Relaxed structures: amorphous SiO2/HfO2 with an oxide layer of 75% Al and 25% Be

Each slab has the added oxide between SiO2 below and HfO2 above. Learned potentials melted, quenched and relaxed it. DFT then relaxed only its middle, for up to 12 steps.

A slab (Al6Be2Hf24O107Si24), relaxed in r2SCAN:
163
Lattice="10.5 0 0 0 10.5 0 0 0 28" pbc="T T F"
O 7.549 8.555 5.114
O 9.002 6.321 5.295
O 10.416 8.448 5.25
O 5.518 10.246 5.458
O 6.22 2.295 5.645
Si 8.935 7.883 5.655
O 3.552 1.296 5.755
O 8.865 1.651 5.838
O 2.024 6.709 5.907
O 2.268 9.375 5.867
O 0.997 1.225 5.984
Si 5.123 1.172 6.136
O 8.237 4.099 6.105
O 0.493 4.634 6.053
Si 1.264 8.144 6.154
Si 6.49 9.203 6.193
Si 9.44 5.14 6.323
Si 2.34 0.419 6.389
Si 7.66 2.62 6.357
Si 10.136 1.412 6.809
Si 1.809 5.321 6.774
O 5.609 8.139 7.048
O 3.163 4.462 7.076
O 7.305 10.165 7.241
O 8.773 8.165 7.263
O 9.89 0.076 7.687
O 0.75 8.021 7.703
O 5.156 1.197 7.773
O 10.246 2.674 7.837
O 9.471 5.821 7.801
O 2.434 0.303 7.999
O 7.465 2.416 7.961
Si 8.641 9.618 7.965
O 1.423 5.681 8.327
O 5.323 3.706 8.473
Si 4.047 4.688 8.468
O 4.529 6.225 8.479
Si 0.167 6.698 8.499
Si 5.025 7.752 8.524
Si 6.013 2.256 8.67
O 3.753 8.69 8.941
Si 2.847 10.028 9.348
Si 9.975 2.569 9.477
O 8.529 9.175 9.494
O 3.174 3.842 9.619
O 6.125 8.162 9.688
O 9.022 1.312 9.96
O 0.069 7.181 10.038
O 3.289 0.95 10.111
O 0.977 2.387 10.065
O 9.173 3.871 10.078
O 6.315 1.757 10.151
O 1.683 9.35 10.233
Si 2.585 2.446 10.287
Si 7.38 8.79 10.551
Si 7.685 1.276 10.916
Si 0.89 8.194 11.06
O 6.647 4.608 11.2
Si 8.176 4.054 11.376
O 7.273 10.242 11.351
O 7.761 7.587 11.565
O 2.855 2.666 11.853
O 10.236 9.037 11.884
O 8.006 2.504 11.972
O 1.818 7.362 12.069
O 8.908 5.218 12.289
Al 5.643 5.138 12.513
Si 8.223 6.619 12.784
O 4.467 6.463 12.904
Si 3.149 3.462 13.168
O 4.823 3.786 13.354
O 2.317 4.772 13.378
Al 2.63 6.515 13.361
O 6.841 6.022 13.519
Si 9.938 9.032 13.464
O 9.253 7.467 13.757
Al 5.623 7.349 14.04
O 6.896 8.44 14.228
O 8.863 10.027 14.164
O 0.791 9.171 14.3
O 6.449 1.638 14.387
O 3.205 2.321 14.354
Al 5.052 2.508 14.673
O 9.421 2.432 15.102
O 2.111 6.832 15.055
O 4.475 7.89 15.153
Hf 8.038 1.092 15.349
Hf 8.086 8.311 15.764
Be 2.946 2.602 15.853
Be 0.906 6.289 15.937
Al 0.621 9.053 16.001
Al 10.384 3.31 16.192
O 4.448 2.762 16.343
O 10.445 5.046 16.299
O 7.018 6.732 16.408
O 10.23 7.503 16.366
O 7.096 10.001 16.436
O 1.608 2.774 16.514
O 9.886 10.136 16.636
Hf 3.4 7.602 16.654
O 2.035 9.192 17.023
O 7.253 2.276 17.053
O 1.782 6.29 17.415
O 4.466 6.081 17.653
O 4.539 9.342 17.694
O 9.961 2.719 17.858
O 8.225 8.415 18.054
Hf 6.527 6.076 18.17
Hf 10.121 6.088 18.15
Hf 6.483 9.647 18.299
O 3.158 1.281 18.423
Hf 4.783 2.55 18.351
O 8.383 5.106 18.391
Hf 1.489 2.537 18.535
Hf 9.694 9.674 18.574
Hf 8.147 2.626 18.684
O 3.215 3.778 18.745
Hf 2.907 9.72 18.805
O 8.294 0.577 18.937
O 6.059 4.07 19.022
Hf 2.861 5.783 18.98
O 0.816 0.599 19.113
O 5.766 0.926 19.115
O 0.833 4.568 19.119
O 0.205 7.86 19.113
O 2.999 7.787 19.167
O 6.085 7.762 19.156
O 4.441 2.558 20.733
O 9.693 2.562 20.724
O 4.442 6.055 20.733
O 9.694 6.054 20.723
O 4.446 9.555 20.731
O 9.697 9.553 20.723
O 1.721 2.55 20.925
O 6.968 2.554 20.928
O 1.721 6.05 20.927
O 6.97 6.053 20.929
O 1.723 9.55 20.922
O 6.971 9.553 20.924
Hf 0.611 0.799 21.207
Hf 5.858 0.802 21.217
Hf 0.607 4.3 21.21
Hf 5.856 4.304 21.218
Hf 0.611 7.799 21.208
Hf 5.859 7.803 21.217
Hf 3.191 2.549 22.317
Hf 8.446 2.553 22.311
Hf 3.193 6.049 22.317
Hf 8.447 6.051 22.312
Hf 3.193 9.549 22.315
Hf 8.447 9.551 22.309
O 2.046 0.798 22.739
O 4.489 0.803 22.689
O 7.301 0.802 22.738
O 9.741 0.805 22.677
O 2.046 4.298 22.74
O 4.486 4.304 22.692
O 7.299 4.303 22.742
O 9.739 4.305 22.684
O 2.046 7.801 22.739
O 4.489 7.802 22.688
O 7.3 7.804 22.739
O 9.741 7.801 22.68

A slab (Al6Be2Hf24O107Si24), relaxed in r2SCAN:
163
Lattice="10.5 0 0 0 10.5 0 0 0 28" pbc="T T F"
O 5.884 4.93 5.246
O 6.747 2.186 5.333
O 7.482 9.965 5.399
O 4.007 6.961 5.531
O 6.456 7.503 5.544
O 4.28 2.982 5.695
O 2.08 8.963 5.739
O 2.395 1.121 5.815
Si 5.82 3.424 5.902
O 1.711 3.65 5.899
O 1.597 6.34 5.868
Si 5.43 6.338 5.974
Si 7.099 0.85 6.199
Si 2.645 7.499 6.22
Si 7.484 8.54 6.21
Si 2.865 2.581 6.335
O 9.919 5.189 6.318
O 8.898 7.745 6.257
Si 1.023 4.974 6.51
Si 1.762 10.338 6.569
O 0.201 0.15 6.899
O 5.765 0.5 7.099
Si 9.241 6.435 7.147
O 8.332 1.097 7.219
O 6.34 3.605 7.443
O 5.428 6.012 7.589
O 7.943 5.783 7.839
O 2.886 7.628 7.825
O 7.07 8.876 7.758
O 3.097 2.569 7.935
Si 9.657 0.679 8.029
O 2.472 10.2 8.013
O 1.308 4.886 8.112
Si 6.574 5.019 8.226
O 10.321 6.966 8.269
Si 6.027 9.979 8.349
Si 3.154 8.936 8.747
O 10.076 2.051 8.823
O 4.735 9.194 8.877
Si 0.476 5.68 9.259
O 9.409 10.24 9.363
Si 3.131 2.714 9.523
O 6.48 0.331 9.669
O 6.583 5.027 9.802
O 3.547 4.239 9.89
O 4.313 1.766 10.082
O 10.289 4.363 10.061
Si 0.099 2.715 10.163
O 2.572 8.74 10.211
O 1.711 2.451 10.258
O 1.233 6.472 10.441
Si 5.788 1.401 10.684
O 6.817 2.668 10.773
Si 9.527 0.071 10.994
O 3.776 6.518 11.074
Si 2.417 7.392 11.051
O 9.851 1.701 11.235
Si 6.7 4.223 11.186
Si 3.827 4.925 11.31
O 0.27 9.701 11.584
O 5.262 4.502 11.9
O 8.247 10.025 11.868
O 5.511 0.979 12.213
O 7.785 4.826 12.197
O 2.732 4.471 12.434
O 2.203 7.854 12.576
Al 7.782 9.051 13.222
Hf 0.746 9.22 13.407
O 6.983 7.42 13.54
Al 4.777 1.612 13.615
Al 7.449 5.715 13.63
Si 2.917 4.069 14.006
O 9.344 8.504 13.96
O 3.468 0.577 14.107
O 4.457 3.373 14.056
O 4.411 8.063 14.099
O 0.627 0.423 14.207
Al 2.742 7.264 14.224
O 0.802 7.08 14.38
O 1.999 2.878 14.502
Be 3.824 9.563 14.591
O 6.832 9.7 14.57
O 6.55 4.791 14.835
O 2.961 5.53 14.785
O 8.848 5.91 14.805
Si 9.824 7.213 14.901
Al 1.971 1.177 14.987
O 5.915 1.835 15.014
Al 5.928 8.133 14.961
O 2.382 8.911 14.964
Si 5.637 3.513 15.387
Be 6.091 0.232 15.551
O 4.739 9.845 15.972
O 9.607 7.699 16.439
O 4.505 4.04 16.479
O 6.833 7.564 16.49
O 1.928 0.372 16.672
O 9.297 3.613 16.716
O 4.213 7.224 16.723
O 9.461 0.299 16.825
O 6.797 3.431 16.763
O 1.639 4.034 16.835
Hf 8.104 5.216 16.778
O 6.921 0.315 16.919
O 1.752 7.241 16.956
Hf 2.921 8.978 17.021
Hf 2.934 5.494 17.099
Hf 8.286 9.139 17.221
Hf 8.306 1.937 17.3
O 9.606 5.648 18.096
Hf 5.533 7.244 18.242
Hf 0.551 0.436 18.282
O 4.458 1.912 18.275
Hf 0.396 3.786 18.275
Hf 0.306 7.281 18.338
Hf 5.473 0.265 18.404
Hf 5.408 3.646 18.363
O 6.915 5.536 18.448
O 4.374 9.07 18.515
O 4.356 5.453 18.606
O 9.637 8.971 18.629
O 9.676 2.031 18.673
O 1.682 9.133 18.706
O 6.961 2.038 18.849
O 1.614 2.079 18.83
O 1.615 5.555 18.842
O 6.938 8.957 18.76
O 0.538 0.298 20.433
O 5.789 0.296 20.435
O 0.534 3.786 20.443
O 5.785 3.785 20.437
O 0.536 7.284 20.433
O 5.787 7.286 20.431
O 3.063 0.288 20.624
O 8.313 0.292 20.631
O 3.059 3.784 20.637
O 8.31 3.789 20.64
O 3.059 7.282 20.622
O 8.31 7.29 20.628
Hf 1.943 2.036 20.923
Hf 7.195 2.039 20.925
Hf 1.942 5.533 20.922
Hf 7.195 5.538 20.92
Hf 1.947 9.036 20.91
Hf 7.197 9.04 20.918
Hf 4.529 0.285 22.015
Hf 9.782 0.289 22.018
Hf 4.53 3.783 22.02
Hf 9.778 3.788 22.026
Hf 4.527 7.283 22.01
Hf 9.779 7.289 22.015
O 0.571 2.035 22.397
O 3.379 2.031 22.449
O 5.819 2.037 22.394
O 0.569 5.54 22.394
O 3.38 5.538 22.446
O 5.818 5.537 22.387
O 8.629 5.543 22.448
O 0.57 9.04 22.378
O 3.38 9.033 22.435
O 5.818 9.037 22.382
O 8.631 9.039 22.446
O 8.631 2.038 22.454

A slab (Al6Be2Hf24O107Si24), relaxed in r2SCAN:
163
Lattice="10.5 0 0 0 10.5 0 0 0 28" pbc="T T F"
O 0.84 8.941 5.033
O 9.098 7.178 5.275
O 3.725 9.862 5.296
O 5.346 7.885 5.352
O 8.989 4.465 5.538
O 6.382 10.398 5.487
O 1.665 0.791 5.6
O 8.192 1.866 5.693
O 4.191 5.452 5.729
Si 2.143 9.735 5.737
O 2.261 3.598 5.764
O 6.791 5.821 5.753
Si 9.937 8.491 5.812
Si 5.168 9.394 5.92
O 8.937 9.77 5.902
Si 8.383 5.905 6.022
Si 7.77 0.373 6.201
Si 5.375 6.476 6.151
Si 1.586 2.216 6.362
Si 9.028 3.075 6.389
O 0.037 2.566 6.568
Si 2.922 4.879 6.556
O 1.899 6.135 6.795
O 2.336 8.826 7.098
O 10.449 7.977 7.267
O 5.347 9.317 7.548
O 8.534 5.994 7.647
Si 1.474 7.513 7.575
O 2.355 1.893 7.748
O 5.153 6.781 7.748
O 7.542 0.557 7.796
O 8.458 3.424 7.888
O 3.437 4.273 7.987
Si 5.214 8.133 8.663
Si 2.932 2.97 8.802
Si 8.52 4.809 8.758
O 1.446 6.759 9.102
Si 7.811 0.939 9.358
O 9.432 1.047 9.52
O 6.568 7.974 9.538
O 1.675 3.8 9.571
O 9.932 5.004 9.563
O 4.002 8.503 9.673
O 3.794 2.094 9.821
O 7.288 4.833 9.77
Si 1.001 5.314 9.776
O 7.044 2.256 9.883
O 1.564 0.86 10.203
O 7.257 10.307 10.371
Si 0.012 0.822 10.707
Si 6.791 3.609 10.747
Si 6.905 8.821 10.885
Si 2.909 1.326 10.969
O 5.288 3.807 11.203
Si 3.988 8.918 11.276
O 10.305 9.816 11.266
O 1.323 5.356 11.408
O 3.643 0.012 11.51
O 10.47 2.071 11.716
O 8.169 8.255 11.703
O 5.537 8.779 11.78
Al 0.947 3.489 12.014
O 7.778 3.663 12.03
O 2.905 7.977 11.977
O 2.657 2.605 12.067
Si 9.555 8.854 12.344
Al 1.658 6.892 12.415
Al 4.362 3.486 12.629
O 10.484 7.521 12.631
O 10.135 4.149 13.067
O 3.78 4.951 13.302
Si 8.594 3.611 13.397
O 9.272 9.737 13.629
O 5.239 2.415 13.675
O 1.702 6.237 14.05
O 8.339 2.218 14.145
O 8.133 4.949 14.364
Hf 10.246 5.94 14.453
Al 8.94 0.606 14.657
O 7.171 7.296 14.895
Hf 3.524 5.795 15.016
O 4.713 10.422 15.017
Hf 5.874 1.526 15.242
O 7.353 0.012 15.252
O 3.787 7.815 15.334
O 5.593 5.036 15.389
Si 7.051 5.77 15.371
O 0.069 4.457 15.612
O 10.177 0.825 15.808
O 10.047 7.22 15.816
Al 7.301 8.816 15.769
Si 4.296 9.206 15.972
O 2.88 4.322 16.157
O 4.599 2.471 16.529
Be 3.123 2.857 16.502
O 5.74 8.708 16.762
O 7.024 2.543 17.035
O 7.384 5.607 16.981
O 8.416 8.799 17.074
O 1.868 2.326 17.18
O 3.467 9.816 17.203
Hf 0.815 4.175 17.355
O 1.776 6.187 17.367
Hf 5.599 4.058 17.462
Hf 0.418 0.951 17.568
O 0.867 9.372 17.613
O 4.788 6.008 17.689
Hf 0.132 7.508 17.679
O 9.891 2.798 18.042
Al 5.376 7.602 18.109
O 9.913 5.5 18.224
Hf 8.06 2.231 18.737
O 9.3 0.516 18.765
O 4.158 3.894 18.907
Hf 3.06 5.974 18.887
Hf 8.17 5.999 18.87
Hf 2.496 9.371 18.862
Hf 8.103 9.454 18.886
O 3.979 7.879 19.075
O 7.038 4.16 19.194
O 6.738 7.636 19.21
O 9.274 7.746 19.205
O 6.842 0.61 19.297
O 1.771 4.197 19.349
O 1.674 0.645 19.365
O 1.538 7.59 19.389
Be 2.963 3.152 19.532
O 2.773 2.429 20.985
O 8.022 2.44 20.977
O 2.775 5.935 20.984
O 8.025 5.926 20.977
O 2.771 9.431 20.985
O 8.02 9.428 20.976
O 0.248 2.434 21.171
O 5.495 2.434 21.172
O 0.25 5.934 21.176
O 5.498 5.932 21.17
O 0.245 9.434 21.171
O 5.494 9.434 21.172
Hf 1.365 0.683 21.467
Hf 6.611 0.683 21.46
Hf 1.367 4.183 21.468
Hf 6.619 4.183 21.462
Hf 1.367 7.684 21.469
Hf 6.614 7.683 21.459
Hf 4.033 2.431 22.567
Hf 9.28 2.433 22.561
Hf 4.035 5.931 22.565
Hf 9.28 5.93 22.563
Hf 4.03 9.431 22.568
Hf 9.278 9.431 22.56
O 2.739 0.681 22.939
O 7.988 0.684 22.925
O 2.744 4.184 22.937
O 7.991 4.185 22.938
O 2.741 7.684 22.941
O 7.989 7.68 22.929
O 5.181 0.683 22.992
O 10.428 0.682 22.989
O 5.186 4.182 22.99
O 10.432 4.181 22.991
O 5.184 7.681 22.989
O 10.43 7.684 22.993

A slab (Al6Be2Hf24O107Si24), relaxed in r2SCAN:
163
Lattice="10.5 0 0 0 10.5 0 0 0 28" pbc="T T F"
O 9.739 0.756 5.028
O 1.187 9.284 5.158
O 8.251 6.157 5.439
O 9.006 8.667 5.356
O 8.738 3.546 5.455
Si 10.173 9.781 5.614
O 2.245 6.961 5.815
O 3.973 8.956 5.757
O 6.047 0.08 5.873
Si 9.345 2.083 5.938
O 5.645 2.652 5.964
O 3.972 4.904 5.964
O 6.487 8.022 6.026
Si 2.411 8.58 6.029
Si 8.047 7.609 6.153
Si 8.325 4.835 6.376
Si 5.438 9.182 6.432
O 3.032 2.526 6.482
O 0.265 2.458 6.605
Si 4.377 3.445 6.596
Si 6.451 1.424 6.676
Si 2.793 5.747 6.743
O 8.058 1.578 6.799
Si 1.647 2.975 7.237
O 1.712 4.614 7.215
O 6.914 4.845 7.223
O 10.213 9.863 7.235
O 9.506 5.06 7.489
O 2.159 9.079 7.565
O 8.411 7.379 7.762
O 3.34 6.514 8.055
O 5.422 9.258 8.075
O 5.941 1.275 8.209
O 4.755 3.789 8.156
O 0.404 7.352 8.158
Si 0.667 8.96 8.179
Si 9.608 6.411 8.387
Si 6.05 4.673 8.604
O 1.731 2.239 8.666
Si 5.191 0.069 9.036
O 5.465 6.063 9.289
O 3.6 0.222 9.416
Si 3.886 6.55 9.573
O 6.999 4.088 9.742
O 1.07 9.433 9.681
O 9.485 5.911 9.903
Si 1.315 2.515 10.209
O 10.414 3.339 10.163
O 7.055 7.997 10.318
Si 2.284 10.333 10.356
O 6.078 10.436 10.37
Be 6.394 6.715 10.545
O 4.213 7.862 10.473
O 2.957 5.716 10.563
O 1.395 1.072 10.882
Si 9.878 4.685 10.912
O 2.382 3.357 11.074
Si 6.783 9.259 11.208
Si 7.02 4.347 11.386
Si 2.213 4.821 11.703
O 6.4 5.78 11.69
O 2.934 9.678 11.688
O 8.598 4.317 11.796
O 0.628 5.233 11.794
O 6.143 3.171 11.984
Si 3.989 8.505 11.988
O 8.084 9.683 12.024
O 5.571 8.949 12.43
O 5.595 0.965 13.189
O 2.709 4.949 13.219
O 3.434 7.618 13.162
Si 5.981 2.484 13.44
Si 8.892 9.514 13.451
O 10.134 10.498 13.454
O 9.347 8.002 13.789
O 0.246 2.843 13.86
Al 6.08 10.041 13.973
O 7.401 2.628 14.188
Al 2.771 6.431 14.19
O 4.874 3.249 14.313
Al 0.186 1.224 14.501
O 7.747 9.934 14.53
O 1.081 6.393 14.79
Hf 0.494 4.335 14.979
Al 9.902 7.006 15.044
O 9.224 5.342 15.29
O 1.61 0.748 15.375
Al 3.921 4.073 15.385
O 5.217 9.773 15.399
O 3.654 5.852 15.588
Al 7.894 2.336 15.756
O 9.454 1.462 15.864
O 2.216 3.814 15.866
O 9.658 7.322 16.773
O 7.06 1.219 16.918
O 7.711 3.643 16.95
Hf 2.101 0.128 17.08
O 3.898 1.199 17.146
O 4.35 3.95 17.164
O 0.173 4.315 17.189
O 3.541 9.152 17.156
O 7.273 9.169 17.234
O 0.2 9.692 17.209
Hf 5.415 10.276 17.202
Hf 8.838 10.481 17.244
Hf 2.54 5.239 17.413
Hf 8.784 5.391 17.399
O 6.803 6.101 17.809
Be 5.428 5.208 18.082
O 1.722 6.923 18.088
O 4.173 6.163 18.318
O 1.747 1.629 18.43
Hf 0.1 8.083 18.547
O 9.119 1.53 18.584
Hf 3.928 2.539 18.624
Hf 7.243 2.596 18.682
Hf 0.209 2.887 18.689
Hf 7.331 7.853 18.723
Hf 3.502 7.999 18.725
O 5.585 1.426 18.982
O 9.064 6.723 19.017
O 5.431 8.913 19.025
O 2.127 4.071 19.073
O 8.934 9.315 19.116
O 5.656 4.027 19.168
O 8.932 4.044 19.163
O 1.897 9.247 19.191
O 0.222 2.846 20.796
O 3.747 2.847 20.799
O 7.235 2.844 20.802
O 0.237 8.097 20.794
O 3.757 8.099 20.792
O 7.247 8.096 20.797
O 0.238 0.125 20.987
O 3.742 0.126 20.985
O 7.241 0.126 20.994
O 0.239 5.372 20.994
O 3.745 5.373 20.995
O 7.241 5.375 21
Hf 1.989 4.266 21.279
Hf 5.492 4.261 21.288
Hf 8.986 4.26 21.285
Hf 1.991 9.515 21.272
Hf 5.493 9.511 21.275
Hf 8.988 9.511 21.278
Hf 0.234 1.598 22.379
Hf 3.739 1.597 22.38
Hf 7.237 1.598 22.387
Hf 0.243 6.849 22.38
Hf 3.748 6.852 22.379
Hf 7.245 6.851 22.386
O 1.981 2.896 22.746
O 1.998 8.149 22.743
O 1.988 0.457 22.797
O 5.484 0.451 22.803
O 8.989 0.451 22.805
O 5.486 2.894 22.764
O 8.98 2.895 22.763
O 1.994 5.71 22.803
O 5.492 5.706 22.811
O 8.996 5.704 22.809
O 5.497 8.148 22.755
O 8.993 8.147 22.757

A slab (Al6Be2Hf24O107Si24), relaxed in r2SCAN:
163
Lattice="10.5 0 0 0 10.5 0 0 0 28" pbc="T T F"
O 8.508 2.124 5.224
O 8 7.351 5.235
O 0.157 7.94 5.192
O 2.84 7.321 5.274
O 0.565 1.267 5.379
O 5.411 6.386 5.439
O 2.162 9.77 5.388
O 5.884 2.443 5.464
O 3.276 1.653 5.595
O 7.429 4.682 5.593
O 9.048 9.944 5.59
Si 1.643 8.293 5.771
Si 9.2 8.319 5.841
Si 9.534 1 5.857
Si 7.337 3.072 5.898
Si 6.974 6.236 5.911
Si 1.981 0.748 6.004
Si 3.934 6.487 6.134
Si 4.66 1.943 6.414
O 3.195 5.057 6.359
O 4.979 0.571 7.229
O 9.196 7.953 7.444
O 1.437 8.235 7.368
O 9.583 1.3 7.461
O 7.467 2.858 7.506
O 4.41 3.12 7.503
O 7.012 6.582 7.512
O 1.915 0.639 7.649
Si 3.121 4.091 7.647
O 4.149 7.168 7.575
O 1.792 3.168 7.779
O 7.395 0.229 8.076
Si 8.22 1.629 8.264
Si 5.835 0.018 8.482
Si 8.152 7.243 8.472
Si 1.863 1.843 8.741
O 5.507 8.986 8.68
Si 4.358 7.93 8.936
Si 1.425 8.395 8.959
O 3.349 4.849 9.074
O 8.759 5.94 9.22
O 2.973 8.611 9.368
O 7.78 8.312 9.585
O 0.809 7.105 9.729
O 0.607 9.622 9.653
O 5.526 0.817 9.847
O 3.055 1.481 9.835
O 8.257 2.026 9.805
O 0.646 2.083 9.799
O 4.828 6.859 10.05
Si 3.871 5.572 10.427
Si 4.208 0.829 10.807
Si 8.842 5.634 10.784
Si 8.2 2.713 11.248
O 7.992 4.326 11.163
O 10.423 5.314 11.151
O 2.622 6.221 11.209
Si 7.973 8.461 11.184
Si 0.246 9.642 11.241
Si 1.088 6.68 11.327
Si 0.644 2.026 11.435
O 9.153 9.546 11.441
O 4.626 4.723 11.536
O 3.99 9.862 11.466
O 8.465 6.952 11.662
O 0.894 0.476 11.879
O 9.633 2.42 11.905
O 6.644 8.945 11.855
O 0.864 8.273 11.979
O 4.509 1.814 12.072
O 7.099 2.12 12.241
O 1.481 3.171 12.203
Al 5.006 8.76 12.353
Al 0.434 4.475 12.726
O 1.009 6.138 13.024
Si 5.727 2.179 13.066
O 5.152 7.046 13.074
Al 4.836 5.326 13.155
O 5.502 3.699 13.718
O 9.749 4.267 13.941
O 5.16 9.216 14.073
Hf 0.646 7.812 14.23
Be 6.054 7.842 14.184
O 10.139 9.434 14.331
O 5.737 1.347 14.447
O 4.021 5.254 14.847
O 7.142 7.25 14.942
O 2.416 7.966 14.947
O 0.322 1.449 14.961
Al 4.532 3.539 15.244
O 3.45 2.159 15.368
Hf 9.751 3.083 15.418
Hf 4.507 0.01 15.46
Al 9.604 0.035 15.573
O 8.382 1.45 15.619
O 10.123 7.04 15.826
Hf 3.663 6.893 16.093
Al 8.306 7.457 16.173
Hf 1.782 1.614 16.33
O 2.684 10.291 16.423
O 0.944 3.534 16.546
O 8.483 9.227 16.511
O 4.773 8.673 16.56
O 5.468 3.511 16.717
O 8.46 3.742 16.806
Hf 7.111 2.151 17.037
O 2.047 6.156 17.023
Be 0.523 6.562 16.987
O 0.018 0.183 17.163
O 5.52 0.615 17.152
O 7.955 6.465 17.595
O 4.738 6.271 17.676
O 2.006 1.453 18.317
O 0.002 5.925 18.264
Hf 5.225 9.495 18.321
O 7.952 1.123 18.395
Hf 1.445 4.467 18.356
Hf 5.131 4.593 18.443
Hf 8.791 9.861 18.398
Hf 1.664 10.053 18.429
Hf 8.719 4.923 18.463
O 6.938 3.706 18.903
O 3.364 3.841 18.863
O 6.988 8.88 18.922
O 3.368 8.985 18.929
O 10.33 3.541 19.003
O 0.008 8.921 18.987
O 1.67 4.823 20.591
O 5.168 4.83 20.589
O 8.669 4.824 20.586
O 1.671 10.071 20.59
O 5.169 10.079 20.587
O 8.666 10.074 20.587
O 1.668 2.294 20.783
O 5.168 2.301 20.781
O 8.669 2.297 20.783
O 1.668 7.544 20.784
O 8.669 7.546 20.778
O 5.168 7.551 20.787
Hf 3.417 3.414 21.072
Hf 6.919 3.415 21.07
Hf 10.419 3.411 21.072
Hf 3.417 8.663 21.074
Hf 6.919 8.665 21.07
Hf 10.419 8.66 21.069
Hf 1.668 0.825 22.174
Hf 5.168 0.828 22.171
Hf 8.667 0.826 22.172
Hf 1.668 6.074 22.176
Hf 5.168 6.078 22.175
Hf 8.668 6.077 22.17
O 3.419 4.782 22.547
O 6.919 4.783 22.543
O 10.418 4.781 22.544
O 3.419 10.032 22.547
O 6.918 10.033 22.545
O 10.417 10.03 22.541
O 3.417 1.974 22.598
O 6.917 1.975 22.596
O 10.418 1.972 22.602
O 3.416 7.224 22.602
O 6.921 7.225 22.597
O 10.415 7.223 22.599

A slab (Al6Be2Hf24O107Si24), relaxed in r2SCAN:
163
Lattice="10.5 0 0 0 10.5 0 0 0 29" pbc="T T F"
O 2.934 7.616 5.485
O 2.021 5.082 5.638
O 2.283 10.496 5.853
O 10.009 3.853 6.004
O 4.697 5.555 6.043
Si 3.159 6.142 6.169
O 1.854 2.555 6.258
O 7.084 4.106 6.259
Si 1.091 3.98 6.437
Si 2.674 8.983 6.367
O 6.705 0.15 6.617
Si 2.622 1.268 6.837
O 4.266 1.364 6.824
Si 8.585 3.684 6.85
O 9.384 10.019 6.813
Si 6.032 5.204 6.933
O 4.204 9.258 6.944
Si 5.177 0.056 7.223
O 8.49 2.088 7.194
O 6.965 6.523 7.186
O 1.292 8.655 7.198
Si 8.154 0.487 7.344
O 9.471 7.399 7.417
Si 10.236 8.835 7.609
O 2.877 6.383 7.756
O 1.141 4.42 8.003
O 8.774 4.814 8.03
Si 8.352 6.4 8.049
O 2.164 1.002 8.396
O 5.543 4.683 8.406
Si 2.068 5.465 8.819
O 5.476 10.496 8.786
O 8.065 0.122 8.923
O 10.206 9.215 9.19
O 6.601 2.321 9.329
O 0.988 6.65 9.351
O 4.066 2.646 9.534
Si 5.48 3.49 9.544
O 8.008 6.915 9.524
Si 6.689 0.719 9.603
Si 2.812 1.631 9.813
O 2.813 4.947 10.108
Si 0.503 8.004 10.076
O 1.706 2.432 10.717
O 3.2 0.365 10.752
O 1.751 8.721 10.758
O 5.906 4.22 10.93
Si 8.311 7.178 11.059
O 6.654 0.396 11.18
O 9.955 7.318 11.238
O 5.391 8.568 11.536
O 7.946 8.645 11.573
Si 2.625 5.394 11.68
Si 2.217 9.944 11.697
O 7.713 5.965 11.917
O 3.446 6.714 11.898
Si 6.61 9.469 11.943
O 0.988 0.381 12.16
Si 1.049 2.003 12.151
O 10.086 2.614 12.24
Si 6.827 4.614 12.203
O 1.124 5.547 12.218
O 3.309 4.197 12.508
Al 4.218 7.994 12.624
O 7.78 3.428 12.7
O 3.182 9.474 12.932
Al 0.242 6.834 12.952
O 0.824 8.393 13.274
O 1.854 2.39 13.536
Si 9.04 2.763 13.478
O 5.873 4.941 13.455
O 6.69 9.684 13.574
Si 2.814 3.635 13.93
O 8.683 1.306 14.05
O 9.712 6.324 14.317
O 4.556 7.925 14.327
Be 0.378 9.264 14.389
Al 8.084 10.314 14.532
O 4.212 3.155 14.61
O 9.711 3.614 14.675
Si 5.464 4.174 14.819
O 9.333 9.091 14.817
Al 3.004 9.221 14.761
O 2.095 4.723 14.935
Al 5.864 8.884 15.132
O 1.468 10.304 15.052
Al 8.723 7.468 15.322
O 2.186 7.852 15.466
O 6.667 3.445 15.579
O 6.914 7.409 15.567
O 4.958 5.357 15.807
O 4.388 9.903 15.756
Hf 10.343 4.934 15.983
O 7.134 9.975 15.972
Hf 3.057 6.315 16.07
Be 5.873 6.506 16.554
Hf 1.32 0.94 16.684
O 9.487 6.755 16.735
O 3.187 1.904 17.034
O 1.5 5.825 17.246
O 0.689 2.986 17.349
O 8.832 4.463 17.312
O 4.481 7.206 17.261
O 6.112 1.282 17.486
Hf 6.91 3.199 17.511
O 10.175 0.104 17.559
Hf 4.412 0.207 17.62
O 8.5 2.031 17.74
Hf 8.028 10.463 17.765
O 2.26 10.178 17.891
O 6.587 6.087 17.966
O 8.16 8.457 18.356
Hf 8.472 6.534 18.467
Hf 3.179 2.922 18.74
O 5.178 3.538 18.65
Hf 9.798 3.176 18.808
O 5.362 9.324 18.804
Hf 1.331 6.489 19.192
Hf 5.179 7.212 19.196
O 0.426 8.216 19.171
Hf 0.606 10.222 19.42
O 2.606 4.743 19.456
O 10.046 5.282 19.487
O 7.622 0.272 19.62
O 4.421 1.248 19.613
O 1.985 1.55 19.593
O 7.749 3.91 19.7
O 3.202 7.568 19.656
O 9.929 1.465 19.896
Hf 5.892 3.525 20.611
O 4.992 5.506 20.559
Hf 5.86 10.417 20.561
O 7.434 6.698 20.675
O 5.322 8.125 21.127
O 1.795 9.933 21.126
O 9.806 9.908 21.249
O 6.595 1.831 21.339
O 1.431 3.289 21.251
O 1.649 6.549 21.266
Hf 3.007 1.297 21.388
Hf 8.612 1.154 21.54
O 4.055 3.115 21.541
Hf 8.646 4.977 21.506
O 9.692 6.767 21.503
Hf 2.949 4.91 21.565
Hf 3.238 8.333 21.574
O 9.301 3.072 21.745
O 4.234 10.257 21.812
Hf 8.308 8.276 21.911
O 7.305 10.07 21.909
O 6.737 4.489 22.285
Hf 5.863 6.353 22.364
O 3.868 6.5 22.626
Hf 0.614 10.006 22.839
Hf 0.438 3.121 22.945
Hf 0.552 6.659 22.964
O 1.826 1.338 23.051
O 9.822 1.156 23.233
O 1.907 8.385 23.204
O 1.818 4.764 23.274
O 9.842 4.947 23.286
O 7.138 7.48 23.316
O 9.88 8.417 23.389
